Relaxed crystal structures

ZrRuSb (F-43m), relaxed in r2SCAN:
{"group": "F-43m", "cell": {"a": 6.316}, "sites": [["Zr", "4a", 0, 0, 0], ["Ru", "4c", 0.25, 0.25, 0.25], ["Sb", "4b", 0.5, 0.5, 0.5]]}

MgPtIn (F-43m), relaxed in r2SCAN:
{"group": "F-43m", "cell": {"a": 6.316}, "sites": [["Mg", "4a", 0, 0, 0], ["Pt", "4c", 0.25, 0.25, 0.25], ["In", "4b", 0.5, 0.5, 0.5]]}

MgPdSb (F-43m), relaxed in r2SCAN:
{"group": "F-43m", "cell": {"a": 6.294}, "sites": [["Mg", "4a", 0, 0, 0], ["Pd", "4c", 0.25, 0.25, 0.25], ["Sb", "4b", 0.5, 0.5, 0.5]]}

PdAlSn (F-43m), relaxed in r2SCAN:
{"group": "F-43m", "cell": {"a": 6.162}, "sites": [["Al", "4a", 0, 0, 0], ["Pd", "4c", 0.25, 0.25, 0.25], ["Sn", "4b", 0.5, 0.5, 0.5]]}

MgPdSn (F-43m), relaxed in r2SCAN:
{"group": "F-43m", "cell": {"a": 6.299}, "sites": [["Mg", "4a", 0, 0, 0], ["Pd", "4c", 0.25, 0.25, 0.25], ["Sn", "4b", 0.5, 0.5, 0.5]]}

MgNiSb (F-43m), relaxed in r2SCANh:
{"group": "F-43m", "cell": {"a": 6.014}, "sites": [["Mg", "4a", 0, 0, 0], ["Ni", "4c", 0.25, 0.25, 0.25], ["Sb", "4b", 0.5, 0.5, 0.5]]}
